Relaxed point defects in Cu3TaTe2Se2 (Cmm2)

Each is one defect in a periodic cell, named by the atoms that it adds and removes. Nearby atoms may have rearranged, and its site needn't be the most stable one. Unless it was free, the lattice is the bulk crystal's, which may come from another functional.

One Se vacancy (Cu18Se11Ta6Te12, charge +2), loosely relaxed in r2SCAN+rVV10:
47
Lattice="0 8.254 -5.7376 0 -8.254 -5.7376 -12.1211 4.127 0" pbc="T T T"
Se -8.092 1.994 -10.09
Se -4.07 2.14 -10.074
Se -12.114 2.139 -9.952
Cu -2.034 -2.085 -8.691
Ta -8.068 0.002 -8.663
Ta -0.004 0.094 -8.687
Cu -10.082 2.042 -8.678
Cu -6.08 2.085 -8.685
Ta -4.054 4.162 -8.679
Cu -2.239 1.985 -8.538
Cu -9.893 6.11 -8.548
Te -1.837 4.093 -7.173
Te -10.295 8.222 -7.177
Te -6.203 -4.111 -7.133
Te -1.851 -4.136 -7.127
Te -2.135 -0.084 -7.125
Te -10.249 -0.01 -7.117
Te -5.885 0.012 -7.145
Te -9.998 4.054 -7.12
Te -6.219 4.141 -7.133
Cu -4.026 -4.091 -5.753
Cu -8.062 0.032 -5.76
Cu -4.022 4.1 -5.77
Cu -8.114 8.24 -5.764
Cu -12.115 12.08 -5.839
Cu -0.009 0.055 -5.729
Se -4.032 6.114 -4.362
Se -4.042 -2.085 -4.326
Se -8.059 -1.987 -4.341
Se -0.008 -1.934 -4.317
Se -8.09 2.042 -4.335
Se -4.041 2.12 -4.324
Se -0.002 2.052 -4.325
Se -8.072 6.252 -4.329
Cu -10.113 2.08 -2.951
Cu -2.027 2.066 -2.957
Cu -10.089 6.199 -2.963
Cu -6.042 6.2 -2.965
Cu -6.061 -2.039 -2.942
Cu -2.018 -2.045 -2.943
Ta -8.079 0.042 -2.943
Ta -0.002 0.061 -2.907
Cu -6.065 2.078 -2.949
Ta -4.037 4.13 -2.926
Te -5.926 0.018 -1.391
Te -2.18 0.021 -1.357
Te -9.933 4.152 -1.364

One Se vacancy (Cu18Se11Ta6Te12, charge -2), loosely relaxed in r2SCAN+rVV10:
47
Lattice="0 8.254 -5.7376 0 -8.254 -5.7376 -12.1211 4.127 0" pbc="T T T"
Se -8.177 1.956 -10.076
Se -4.093 2.087 -10.125
Se 0 -1.863 -10.002
Cu -2.021 1.91 -8.928
Cu -10.12 6.05 -8.923
Cu -6.116 2.043 -8.751
Ta -8.119 -0.03 -8.666
Ta -0.009 0.168 -8.676
Ta -4.071 4.071 -8.694
Cu -1.979 -2.073 -8.611
Cu -10.151 2.059 -8.592
Te -1.858 3.964 -7.273
Te -10.268 8.125 -7.291
Te -5.899 -0.024 -7.198
Te -1.863 -4.199 -7.102
Te -10.269 -0.08 -7.105
Te -2.229 -0.025 -7.068
Te -9.916 4.124 -7.068
Te -6.228 4.086 -7.143
Te -5.899 8.224 -7.118
Cu -4.085 -4.158 -5.785
Cu -0.011 -0.078 -5.792
Cu -8.046 -0.047 -5.785
Cu -4.004 4.057 -5.795
Cu -8.142 8.212 -5.796
Cu -0.013 -6.169 -4.486
Se -8.031 -2.039 -4.364
Se -8.037 1.952 -4.362
Se -12.098 2.055 -4.357
Se -3.974 6.07 -4.352
Se -4.038 -2.172 -4.349
Se -0.008 1.949 -4.319
Se -4.007 2.091 -4.327
Se -8.096 6.233 -4.341
Cu -6.04 -2.089 -2.953
Cu -2.008 -2.129 -2.971
Ta -8.037 -0.047 -2.951
Cu -10.062 2.035 -2.984
Cu -6.028 2.024 -2.965
Cu -6.033 6.169 -3.026
Cu -2.014 1.976 -2.916
Ta -12.115 4.054 -2.94
Ta -4.008 4.093 -2.928
Cu -10.106 6.108 -2.936
Te -6.233 4.112 -1.459
Te -2.071 -0.092 -1.36
Te -10.039 4.059 -1.363

One Se vacancy (Cu18Se11Ta6Te12, charge -1, atomic moments summing to 0.6 μB), loosely relaxed in r2SCAN+rVV10:
47
Lattice="0 8.254 -5.7376 0 -8.254 -5.7376 -12.1211 4.127 0" pbc="T T T"
Se -8.146 1.944 -10.08
Se -4.057 2.082 -10.099
Se -12.116 2.209 -10.045
Cu -1.982 1.965 -8.852
Cu -10.134 6.1 -8.843
Cu -1.975 -2.098 -8.658
Ta -8.107 -0.045 -8.669
Ta -0.002 0.077 -8.686
Cu -6.095 2.031 -8.736
Ta -4.048 4.079 -8.692
Cu -10.148 2.026 -8.641
Te -5.899 -0.04 -7.189
Te -1.843 4.026 -7.238
Te -6.212 4.081 -7.152
Te -10.279 8.168 -7.242
Te -1.864 -4.19 -7.112
Te -10.264 -0.076 -7.116
Te -2.198 -0.033 -7.12
Te -9.933 4.102 -7.115
Te -5.907 8.215 -7.139
Cu -4.078 -4.17 -5.782
Cu -8.054 -0.047 -5.783
Cu -0.007 -0.044 -5.781
Cu -4.005 4.059 -5.79
Cu -8.126 8.203 -5.792
Cu -12.116 -2.132 -4.543
Se -4.053 -2.171 -4.354
Se -8.066 -2.04 -4.358
Se -8.061 1.958 -4.359
Se -3.988 6.065 -4.355
Se -0.007 1.964 -4.327
Se -12.115 2.089 -4.348
Se -4.016 2.087 -4.332
Se -8.088 6.22 -4.346
Cu -6.06 -2.099 -2.964
Cu -2.033 -2.083 -2.966
Ta -8.068 -0.039 -2.952
Cu -6.042 2.018 -2.976
Cu -10.077 2.06 -2.965
Cu -6.038 6.154 -3.017
Ta 0 -0.046 -2.923
Cu -2.021 1.983 -2.926
Ta -4.014 4.086 -2.929
Cu -10.098 6.11 -2.947
Te -6.232 4.095 -1.451
Te -2.072 -0.058 -1.34
Te -10.047 4.087 -1.341

One Te vacancy (Cu18Se12Ta6Te11, charge +2), loosely relaxed in r2SCAN+rVV10:
47
Lattice="0 8.254 -5.7376 0 -8.254 -5.7376 -12.1211 4.127 0" pbc="T T T"
Se -8.059 2.015 -10.059
Se -4.05 2.127 -10.051
Se -0.043 -1.927 -10.037
Se -0.067 1.941 -10.048
Cu -10.142 1.846 -8.911
Cu -10.153 6.413 -8.933
Cu -2.039 -2.072 -8.693
Cu -2.049 2.071 -8.679
Ta -8.041 0.016 -8.624
Cu -6.045 2.059 -8.641
Ta -12.08 4.141 -8.584
Ta -4.065 4.136 -8.642
Te -2.211 -0.007 -7.207
Te -6.202 -4.14 -7.116
Te -1.849 -4.143 -7.14
Te -10.271 0.033 -7.127
Te -5.892 0.005 -7.073
Te -6.266 4.13 -7.12
Te -1.874 4.14 -7.126
Te -10.271 8.204 -7.124
Te -5.879 8.24 -7.098
Cu -4.067 4.123 -5.754
Cu -4.022 -4.126 -5.744
Cu -8.095 0.004 -5.729
Cu -0.19 -0.003 -5.711
Cu -8.076 8.251 -5.734
Se -12.087 2.141 -4.355
Se -12.079 6.11 -4.368
Se -4.041 -2.127 -4.327
Se -8.063 -2.018 -4.33
Se -8.058 1.98 -4.298
Se -4.029 2.122 -4.33
Se -4.051 6.123 -4.323
Se -8.047 6.275 -4.297
Cu -2.002 -2.063 -2.981
Cu -1.993 2.058 -2.986
Cu -10.07 6.199 -2.952
Cu -6.048 -2.067 -2.929
Ta -8.041 -0.015 -2.884
Cu -10.078 2.049 -2.944
Cu -6.03 2.045 -2.923
Ta -12.076 4.127 -2.913
Ta -4.038 4.119 -2.916
Cu -6.04 6.197 -2.898
Te -2.154 -0.004 -1.414
Te -9.91 4.122 -1.377
Cu -12.109 4.13 -0.024

One Te vacancy (Cu18Se12Ta6Te11, charge -2), loosely relaxed in r2SCAN+rVV10:
47
Lattice="0 8.254 -5.7376 0 -8.254 -5.7376 -12.1211 4.127 0" pbc="T T T"
Cu -0.048 0.019 -11.429
Se -8.109 1.906 -10.116
Se -4.04 2.094 -10.1
Se -12.043 2.248 -9.905
Cu -6.089 1.993 -8.788
Cu -10.011 5.968 -8.79
Cu -2.023 -1.995 -8.686
Ta -8.099 -0.054 -8.719
Cu -2.051 1.99 -8.71
Ta -4.09 4.08 -8.684
Ta -12.027 4.24 -8.531
Te -1.842 -4.145 -7.211
Te -10.236 0.027 -7.236
Te -5.909 -0.044 -7.193
Te -6.339 4.064 -7.218
Cu -9.996 4.237 -7.15
Te -10.228 8.039 -7.205
Te -2.233 0.008 -7.073
Te -1.929 4.086 -7.143
Cu -4.009 -4.181 -5.803
Cu -8.094 -0.059 -5.819
Cu -11.972 3.939 -5.85
Cu -4.146 4.093 -5.807
Cu -8.063 8.184 -5.803
Se -0.073 -6.187 -4.372
Se -4.037 -2.186 -4.374
Se -8.052 -2.058 -4.39
Se -8.122 1.964 -4.374
Se -4.043 2.105 -4.363
Se -12.058 5.976 -4.401
Se -4.047 6.092 -4.37
Se -8.09 6.164 -4.374
Se -12.104 2.051 -4.326
Cu -6.055 -2.11 -3.014
Cu -2.032 -2.12 -2.97
Ta -8.077 -0.052 -2.993
Cu -6.076 2.038 -3.008
Cu -1.982 2.021 -3.025
Ta -4.028 4.107 -2.962
Cu -6.074 6.136 -3.004
Ta -0.001 -0.077 -2.926
Cu -10.118 1.962 -2.911
Cu -10.086 6.122 -2.929
Te -5.897 -0.045 -1.465
Te -2.18 -0.033 -1.425
Te -9.979 4.041 -1.36
Te -6.205 4.081 -1.431

One Te vacancy (Cu18Se12Ta6Te11, charge -1, atomic moments summing to 0.6 μB), loosely relaxed in r2SCAN+rVV10:
47
Lattice="0 8.254 -5.7376 0 -8.254 -5.7376 -12.1211 4.127 0" pbc="T T T"
Se -8.085 1.919 -10.104
Se -4.032 2.081 -10.095
Se -12.05 2.203 -9.958
Cu -6.071 1.989 -8.766
Cu -10.056 6.061 -8.752
Cu -2.012 -2.051 -8.713
Ta -8.095 -0.041 -8.708
Cu -2.039 2.008 -8.706
Ta -4.08 4.075 -8.687
Ta -12.068 4.185 -8.587
Te -1.847 -4.163 -7.2
Te -5.916 -0.052 -7.171
Te -10.242 0.04 -7.226
Te -6.308 4.055 -7.196
Te -1.905 4.099 -7.158
Cu -10.016 4.23 -7.173
Te -10.242 8.108 -7.169
Te -2.204 -0.019 -7.11
Cu -4.019 -4.195 -5.799
Cu -8.106 -0.075 -5.805
Cu -12.022 4.022 -5.826
Cu -4.109 4.099 -5.804
Cu -8.056 8.194 -5.79
Cu -0.033 8.243 -5.725
Se -0.044 -6.234 -4.363
Se -4.051 -2.195 -4.376
Se -8.082 -2.074 -4.37
Se -8.114 1.939 -4.363
Se -12.102 2.08 -4.357
Se -4.041 2.101 -4.369
Se -12.063 6.031 -4.386
Se -4.052 6.09 -4.361
Se -8.089 6.178 -4.367
Cu -6.072 -2.132 -3.005
Cu -2.034 -2.105 -2.994
Ta -8.083 -0.069 -2.968
Cu -6.07 2.016 -3.003
Cu -1.989 2.021 -3.027
Ta -4.034 4.097 -2.959
Cu -6.079 6.134 -2.989
Cu -10.116 1.979 -2.934
Ta -12.107 4.072 -2.942
Cu -10.082 6.14 -2.927
Te -5.897 -0.063 -1.461
Te -2.17 -0.032 -1.438
Te -9.968 4.054 -1.381
Te -6.21 4.067 -1.431

One Ta vacancy (Cu18Se12Ta5Te12, charge -5), loosely relaxed in r2SCAN+rVV10:
47
Lattice="0 8.254 -5.7376 0 -8.254 -5.7376 -12.1211 4.127 0" pbc="T T T"
Cu -0.002 0 -11.043
Se -8.119 2.002 -10.073
Se -4.002 2.129 -10.061
Cu -6.063 2.062 -8.76
Cu -1.882 -1.956 -8.729
Cu -1.873 1.96 -8.732
Cu -10.245 2.148 -8.725
Cu -10.25 6.075 -8.738
Ta -8.118 0.032 -8.644
Ta -4.014 4.108 -8.646
Te -1.876 -4.076 -7.158
Te -5.895 0.016 -7.162
Te -6.237 4.108 -7.163
Te -10.248 8.19 -7.159
Te -6.236 -4.12 -7.122
Te -10.268 0.035 -7.139
Te -2.232 0.004 -7.109
Te -9.896 4.12 -7.113
Te -1.864 4.075 -7.145
Te -5.887 8.241 -7.122
Cu -0.004 -0.001 -5.856
Cu -4.042 -4.131 -5.751
Cu -8.071 -0.006 -5.755
Cu -4.06 4.139 -5.759
Cu -8.082 8.261 -5.752
Se 0.001 -6.036 -4.463
Se -0.006 6.041 -4.452
Se -4.005 -2.126 -4.306
Se -8.098 -1.995 -4.31
Se -8.102 1.996 -4.303
Se -0.013 2.003 -4.34
Se -12.112 2.131 -4.338
Se -4.019 2.141 -4.303
Se -4.034 6.129 -4.322
Se -8.123 6.26 -4.301
Cu -6.05 -2.068 -2.972
Ta -0.002 0.005 -2.958
Cu -6.08 6.195 -2.97
Cu -1.987 -2.068 -2.898
Ta -8.082 -0.017 -2.906
Cu -10.121 2.061 -2.894
Cu -6.057 2.062 -2.947
Cu -2.008 2.062 -2.896
Ta -4.042 4.16 -2.906
Cu -10.136 6.19 -2.897
Te -2.068 -0.006 -1.31
Te -10.058 4.124 -1.308

One Ta vacancy (Cu18Se12Ta5Te12, charge -4, atomic moments summing to 0.7 μB), loosely relaxed in r2SCAN+rVV10:
47
Lattice="0 8.254 -5.7376 0 -8.254 -5.7376 -12.1211 4.127 0" pbc="T T T"
Cu -0.002 0 -11.064
Se -8.114 1.996 -10.072
Se -4.009 2.133 -10.062
Cu -1.9 -2.012 -8.781
Cu -1.894 2.007 -8.764
Cu -10.228 2.111 -8.763
Cu -10.224 6.133 -8.784
Cu -6.064 2.063 -8.744
Ta -8.099 0.027 -8.644
Ta -4.032 4.111 -8.645
Te -1.87 -4.077 -7.154
Te -5.869 0.012 -7.158
Te -2.072 -0.004 -7.205
Te -10.054 4.126 -7.208
Te -6.261 4.112 -7.157
Te -10.253 8.194 -7.154
Te -6.233 -4.121 -7.123
Te -10.253 0.042 -7.133
Te -1.878 4.074 -7.137
Te -5.892 8.244 -7.125
Cu -4.037 -4.13 -5.751
Cu -8.057 -0.001 -5.758
Cu -4.071 4.133 -5.76
Cu -8.086 8.255 -5.751
Cu -0.001 0 -5.75
Se -0.002 -6.033 -4.481
Se 0 6.034 -4.478
Se -4.005 -2.127 -4.302
Se -8.091 -1.991 -4.323
Se -8.104 2 -4.304
Se -0.012 2.008 -4.289
Se -12.116 2.124 -4.283
Se -4.021 2.135 -4.304
Se -4.036 6.124 -4.329
Se -8.123 6.258 -4.298
Cu -6.055 -2.067 -2.97
Cu -6.06 2.063 -2.951
Cu -6.075 6.192 -2.97
Cu -2.006 -2.062 -2.873
Ta -8.088 -0.016 -2.909
Ta -0.003 0.005 -2.903
Cu -10.107 2.068 -2.876
Cu -2.024 2.054 -2.877
Ta -4.037 4.155 -2.908
Cu -10.12 6.185 -2.874
Te -2.085 -0.005 -1.284
Te -10.043 4.124 -1.284

One interstitial Se atom (Cu18Se13Ta6Te12, charge -2), loosely relaxed in r2SCAN+rVV10:
49
Lattice="0 8.254 -5.7376 0 -8.254 -5.7376 -12.1211 4.127 0" pbc="T T T"
Se -0.036 1.978 -10.055
Se -0.024 -1.984 -10.024
Se -4.032 1.942 -9.981
Se -8.173 2.016 -10.011
Cu -6.105 2.081 -8.677
Ta -3.989 4.031 -8.678
Cu -10.089 6.209 -8.717
Cu -1.991 -2.024 -8.603
Ta -8.148 -0.002 -8.636
Cu -2.007 2.026 -8.625
Cu -10.149 2.062 -8.609
Ta -12.12 4.143 -8.612
Te -5.978 0.004 -7.165
Te -6.184 4.187 -7.159
Te -1.809 4.168 -7.164
Te -10.278 8.241 -7.177
Te -1.81 -4.158 -7.123
Te -10.325 -0.003 -7.065
Te -9.923 4.154 -7.124
Te -2.161 0.006 -7.036
Te -6.027 8.234 -6.668
Cu -3.997 -4.484 -5.823
Cu -3.972 4.481 -5.816
Cu -0.12 8.239 -5.757
Cu -8.143 0.021 -5.732
Cu -12.072 4.154 -5.732
Cu -8.271 8.237 -5.678
Se -3.847 -2.464 -4.527
Se -3.808 2.477 -4.495
Se -8.154 -2.025 -4.337
Se -12.049 2.144 -4.341
Se -8.144 2.06 -4.333
Se -12.036 6.128 -4.304
Se -8.157 6.218 -4.251
Se -4.017 6.32 -4.241
Se -5.362 0.01 -4.051
Cu -1.967 -2.105 -3.06
Cu -5.953 -2.094 -3.03
Cu -5.929 2.099 -3.016
Cu -1.948 2.113 -3.01
Ta -7.846 0.017 -2.915
Cu -10.056 2.039 -2.937
Ta -12.116 4.119 -2.907
Ta -3.977 4.243 -2.922
Cu -6.09 6.183 -2.941
Cu -10.102 6.153 -2.819
Te -2.26 -0.008 -1.517
Te -6.2 4.069 -1.429
Te -9.991 4.075 -1.313

One interstitial Se atom (Cu18Se13Ta6Te12, charge -1, atomic moments summing to 0.7 μB), loosely relaxed in r2SCAN+rVV10:
49
Lattice="0 8.254 -5.7376 0 -8.254 -5.7376 -12.1211 4.127 0" pbc="T T T"
Se -0.018 1.986 -10.058
Se -0.024 -1.984 -10.031
Se -8.178 2.013 -10.042
Se -4.02 1.961 -9.993
Ta -8.159 0 -8.655
Cu -6.114 2.085 -8.724
Ta -3.985 4.016 -8.654
Cu -10.067 6.211 -8.723
Cu -1.988 -2.024 -8.612
Cu -1.988 2.03 -8.634
Cu -10.148 2.063 -8.626
Ta -12.113 4.144 -8.621
Te -5.975 0.009 -7.211
Te -6.187 4.167 -7.158
Te -10.278 8.246 -7.188
Te -1.816 -4.141 -7.115
Te -10.314 0.001 -7.071
Te -1.813 4.149 -7.142
Te -9.927 4.153 -7.127
Te -2.155 0.009 -7.048
Te -6.028 8.207 -6.74
Cu -3.998 -4.437 -5.801
Cu -3.987 4.444 -5.802
Cu -0.108 8.244 -5.751
Cu -8.123 0.016 -5.744
Cu -12.076 4.143 -5.727
Cu -8.262 8.224 -5.691
Se -3.876 -2.426 -4.469
Se -3.843 2.445 -4.466
Se -8.099 -2.024 -4.327
Se -12.063 2.137 -4.326
Se -8.111 2.057 -4.325
Se -12.067 6.127 -4.302
Se -8.17 6.214 -4.265
Se -4.024 6.299 -4.246
Se -5.303 0.019 -4.088
Cu -5.936 -2.053 -2.96
Cu -1.975 -2.107 -3.012
Cu -5.938 2.087 -2.999
Cu -1.969 2.111 -2.98
Cu -6.108 6.171 -2.96
Ta -7.9 0.013 -2.918
Ta 0 -0.007 -2.903
Cu -10.05 2.052 -2.942
Ta -3.982 4.247 -2.908
Cu -10.121 6.166 -2.833
Te -2.249 -0.008 -1.488
Te -6.192 4.065 -1.415
Te -9.993 4.087 -1.319

One interstitial Te atom (Cu18Se12Ta6Te13, charge -2), loosely relaxed in r2SCAN+rVV10:
49
Lattice="0 8.254 -5.7376 0 -8.254 -5.7376 -12.1211 4.127 0" pbc="T T T"
Se -11.903 2.107 -10.108
Se -3.993 2.067 -10.141
Se -7.982 1.919 -10.005
Cu -1.982 1.979 -8.827
Cu -1.719 -2.19 -8.681
Ta -7.998 -0.205 -8.709
Cu -5.965 2.012 -8.726
Cu -9.953 2.069 -8.653
Ta -12.041 4.112 -8.716
Ta -4.003 4.082 -8.741
Cu -10.09 6.209 -8.74
Cu -5.745 -2.101 -7.478
Te -2.16 -0.073 -7.263
Te -1.778 4.017 -7.291
Te -10.341 8.361 -7.308
Te -6.158 4.103 -7.21
Te -1.905 -4.176 -7.128
Te -10.245 0.037 -7.127
Te -9.922 4.168 -7.147
Te -6.31 -4.422 -6.873
Te -5.878 0.267 -6.885
Cu -3.917 3.952 -5.871
Cu -8.215 8.404 -5.877
Cu -4.053 -4.135 -5.799
Cu -8.122 0.063 -5.787
Cu -0.037 0.061 -5.823
Se -3.262 5.937 -4.705
Se -8.849 6.415 -4.693
Se -12.074 -2.169 -4.426
Se -4.034 -2.136 -4.359
Se -8.088 -1.968 -4.374
Se -0.058 -1.951 -4.424
Se -0.236 2.028 -4.368
Se -8.126 2.087 -4.403
Se -4.157 2.177 -4.283
Te -6.059 6.244 -4.159
Cu -10.145 2.15 -3.103
Cu -6.069 -2.068 -2.997
Cu -2.028 -2.087 -2.988
Ta -0.096 0.026 -2.98
Ta -8.118 0.064 -3.005
Cu -6.148 2.113 -2.99
Ta -4.123 4.34 -2.973
Cu -2.198 2.047 -2.922
Cu -10.407 6.311 -2.947
Te -5.969 0.013 -1.47
Te -9.979 4.193 -1.528
Te -2.215 -0.044 -1.402
Cu -12.097 4.076 -0.085

One interstitial Te atom (Cu18Se12Ta6Te13, charge -1, atomic moments summing to 0.6 μB), relaxed in r2SCAN+rVV10:
49
Lattice="0 8.254 -5.7376 0 -8.254 -5.7376 -12.1211 4.127 0" pbc="T T T"
Se -11.944 2.101 -10.08
Se -3.978 2.074 -10.142
Se -7.983 1.921 -10.027
Cu -1.972 2 -8.809
Ta -7.961 -0.165 -8.687
Cu -5.961 2.002 -8.743
Cu -9.96 2.066 -8.675
Ta -12.045 4.119 -8.703
Ta -3.996 4.089 -8.745
Cu -10.086 6.196 -8.738
Cu -1.759 -2.145 -8.62
Cu -5.946 -2.055 -7.617
Te -1.786 4.045 -7.281
Te -10.345 8.316 -7.266
Te -10.225 0.037 -7.15
Te -2.145 -0.031 -7.219
Te -6.155 4.097 -7.232
Te -1.907 -4.179 -7.14
Te -9.901 4.153 -7.149
Te -6.304 -4.377 -6.905
Te -5.844 0.276 -6.879
Cu -3.917 3.979 -5.868
Cu -8.212 8.363 -5.859
Cu -4.049 -4.149 -5.805
Cu -8.105 0.069 -5.791
Cu -0.001 0.063 -5.806
Se -3.304 5.98 -4.66
Se -8.742 6.355 -4.613
Se -12.077 -2.17 -4.42
Se -4.038 -2.143 -4.38
Se -8.092 -1.962 -4.386
Se -0.051 -1.956 -4.415
Se -0.172 2.029 -4.351
Se -8.159 2.077 -4.395
Se -4.146 2.19 -4.288
Te -6.007 6.212 -4.334
Cu -10.164 2.11 -3.06
Cu -6.069 -2.061 -3.02
Cu -2.037 -2.076 -2.998
Ta -0.086 0.015 -2.967
Ta -8.134 0.055 -3.003
Cu -6.166 2.132 -3.01
Ta -4.149 4.3 -2.958
Cu -2.164 2.059 -2.947
Cu -10.354 6.256 -2.896
Te -5.975 0.037 -1.497
Te -10.001 4.144 -1.474
Te -2.232 -0.028 -1.422
Cu -0.022 -0.064 -0.066

One interstitial Ta atom (Cu18Se12Ta7Te12, charge +5), loosely relaxed in r2SCAN+rVV10:
49
Lattice="0 8.254 -5.7376 0 -8.254 -5.7376 -12.1211 4.127 0" pbc="T T T"
Se -8.158 1.985 -10.061
Se -4.014 2.172 -10.055
Se -12.117 6.115 -10.091
Se -0.027 -2.034 -10.036
Cu -6.12 2.27 -8.866
Ta -0.005 -0.007 -8.66
Cu -1.98 2.093 -8.684
Cu -6.062 -2.052 -8.599
Cu -2.025 -2.037 -8.644
Ta -8.099 0.016 -8.629
Cu -10.142 2.064 -8.648
Ta -4.025 4.13 -8.605
Cu -10.21 6.211 -8.615
Te -5.732 0.178 -7.178
Te -1.878 -4.1 -7.082
Te -10.23 0.006 -7.089
Te -2.164 0.051 -7.104
Te -9.947 4.138 -7.116
Te -1.864 4.132 -7.112
Te -6.215 4.155 -7.096
Te -10.259 8.277 -7.111
Te -5.899 8.261 -7.108
Cu -4.118 -4.108 -5.755
Cu -7.988 0.023 -5.765
Ta -6.06 -2.046 -5.709
Cu -12.111 4.207 -5.728
Cu -4.036 4.192 -5.725
Cu -8.078 8.248 -5.737
Cu -0.008 8.205 -5.735
Se -8.137 -2.062 -4.324
Se -3.983 -2.027 -4.319
Se 0.001 -1.954 -4.345
Se -8.105 1.997 -4.328
Se -3.954 2.194 -4.318
Se -4.053 6.148 -4.274
Se -12.089 6.197 -4.295
Se -8.064 6.287 -4.285
Cu -6 1.9 -3.137
Cu -6.065 -2.053 -2.928
Cu -1.903 -2.049 -2.87
Ta -8.09 0.04 -2.878
Cu -10.136 2.065 -2.944
Cu -1.975 2.1 -2.9
Ta -12.113 4.174 -2.919
Ta -4.015 4.161 -2.883
Cu -10.084 6.189 -2.908
Te -2.178 0.023 -1.376
Te -6.375 3.979 -1.431
Te -9.952 4.104 -1.369

One interstitial Ta atom (Cu18Se12Ta7Te12, charge +4, atomic moments summing to 0.7 μB), loosely relaxed in r2SCAN+rVV10:
49
Lattice="0 8.254 -5.7376 0 -8.254 -5.7376 -12.1211 4.127 0" pbc="T T T"
Se -8.164 1.993 -10.077
Se -0.008 1.994 -10.073
Se -4.019 2.175 -10.062
Se -0.025 -2.021 -10.035
Cu -6.127 2.28 -8.87
Cu -2 2.078 -8.678
Cu -6.065 -2.05 -8.58
Cu -2.03 -2.042 -8.648
Ta -8.108 0.026 -8.643
Ta -0.008 -0.004 -8.647
Cu -10.141 2.074 -8.649
Ta -4.023 4.134 -8.611
Cu -10.219 6.217 -8.599
Te -5.783 0.21 -7.194
Te -1.876 -4.106 -7.093
Te -10.237 0.015 -7.092
Te -2.171 0.034 -7.1
Te -9.945 4.143 -7.108
Te -1.866 4.122 -7.107
Te -6.218 4.163 -7.103
Te -5.896 8.249 -7.12
Te -10.249 8.285 -7.107
Cu -4.1 -4.102 -5.754
Cu -8.008 0.006 -5.761
Ta -6.056 -2.045 -5.713
Cu -12.115 4.205 -5.724
Cu -4.042 4.197 -5.731
Cu -8.069 8.242 -5.739
Cu 0.001 8.22 -5.73
Se -8.161 -2.059 -4.315
Se -3.955 -2.034 -4.313
Se -8.105 1.987 -4.334
Se -12.111 2.175 -4.331
Se -3.952 2.187 -4.336
Se -12.087 6.193 -4.29
Se -4.072 6.152 -4.275
Se -8.047 6.281 -4.283
Cu -5.996 1.889 -3.142
Cu -6.062 -2.057 -2.942
Cu -1.892 -2.053 -2.853
Ta -8.094 0.032 -2.88
Cu -10.124 2.073 -2.938
Cu -1.977 2.091 -2.907
Ta -12.109 4.175 -2.907
Ta -4.008 4.151 -2.899
Cu -10.076 6.196 -2.904
Te -2.176 0.022 -1.367
Te -6.328 3.948 -1.449
Te -9.94 4.117 -1.363

Se in place of one Cu atom (Cu17Se13Ta6Te12, charge +1), loosely relaxed in r2SCAN+rVV10:
48
Lattice="0 8.254 -5.7376 0 -8.254 -5.7376 -12.1211 4.127 0" pbc="T T T"
Se -4.096 2.129 -10.109
Se -8.035 2.02 -10.047
Se -12.11 2.28 -9.999
Cu -2.109 2.047 -8.753
Cu -2 -2.017 -8.682
Cu -10.079 2.001 -8.745
Cu -6.041 2.075 -8.668
Ta -4.036 4.123 -8.687
Ta -12.058 4.356 -8.673
Ta -8.023 0.014 -8.639
Se -10.15 6.31 -7.874
Te -1.864 -4.118 -7.173
Te -5.844 0 -7.151
Te -2.129 0.042 -7.158
Te -1.853 4.088 -7.157
Te -5.95 8.189 -7.175
Te -10.224 -0.013 -7.114
Te -6.204 4.142 -7.139
Te -9.886 3.805 -6.919
Te -10.28 8.711 -6.823
Cu -4.043 -4.131 -5.791
Cu -8.002 -0.067 -5.764
Cu -12.118 4.117 -5.754
Cu -4.023 4.127 -5.771
Cu -8.044 8.279 -5.729
Se -0.28 -6.22 -4.541
Se -7.842 -2.082 -4.509
Se -3.987 -2.14 -4.37
Se -0.009 -2.011 -4.343
Se -8.105 1.827 -4.273
Se -0.016 1.984 -4.332
Se -4.062 2.117 -4.348
Se -4.019 6.133 -4.345
Se -8.064 6.277 -4.324
Cu -5.99 -2.079 -3.019
Cu -2.01 -2.105 -2.965
Cu -6.093 1.999 -2.958
Cu -10.11 2.134 -3.011
Cu -2.047 2.055 -2.973
Ta -4.043 4.124 -2.951
Cu -10.101 6.194 -2.984
Cu -6.035 6.188 -2.964
Ta -8.172 -0.251 -2.92
Ta -0.051 -0.013 -2.922
Te -2.237 -0.034 -1.447
Te -9.976 4.15 -1.38
Te -6.224 4.096 -1.44
Cu -0.088 0.029 -0.05

Se in place of one Ta atom (Cu18Se13Ta5Te12, charge -1), loosely relaxed in r2SCAN+rVV10:
48
Lattice="0 8.254 -5.7376 0 -8.254 -5.7376 -12.1211 4.127 0" pbc="T T T"
Cu -0.002 -0.001 -11.299
Se -8.109 2.002 -10.052
Se -4.011 2.128 -10.046
Cu -1.899 -1.999 -8.703
Cu -1.89 1.987 -8.715
Cu -10.227 2.129 -8.719
Cu -6.06 2.062 -8.703
Cu -10.224 6.123 -8.697
Ta -8.096 0.016 -8.64
Se -0.001 0.001 -8.648
Ta -4.028 4.118 -8.64
Te -6.214 -4.122 -7.119
Te -1.852 -4.107 -7.127
Te -10.279 0.026 -7.132
Te -5.919 0.005 -7.119
Te -9.814 4.123 -7.05
Te -6.208 4.115 -7.118
Te -1.846 4.094 -7.131
Te -10.268 8.227 -7.126
Te -5.914 8.245 -7.124
Te -2.31 0 -7.048
Cu -0.002 0 -5.839
Cu -4.03 -4.129 -5.74
Cu -8.104 -0.004 -5.74
Cu -4.021 4.13 -5.742
Cu -8.092 8.255 -5.738
Se -12.116 -1.909 -4.502
Se -0.009 6.037 -4.508
Se -4.04 -2.134 -4.302
Se -8.113 -1.996 -4.305
Se 0.001 -1.98 -4.336
Se -8.096 1.993 -4.303
Se -0.004 1.988 -4.342
Se -4.031 2.135 -4.303
Se -4.015 6.124 -4.311
Se -8.085 6.263 -4.299
Cu -6.081 -2.074 -2.947
Cu -2.001 -2.072 -2.926
Ta -8.098 -0.005 -2.898
Ta -0.003 0.006 -2.917
Cu -10.125 2.062 -2.924
Cu -6.061 2.063 -2.937
Cu -2.005 2.064 -2.93
Ta -4.029 4.14 -2.901
Cu -10.121 6.197 -2.929
Cu -6.048 6.196 -2.947
Te -2.139 -0.003 -1.364
Te -9.986 4.129 -1.361
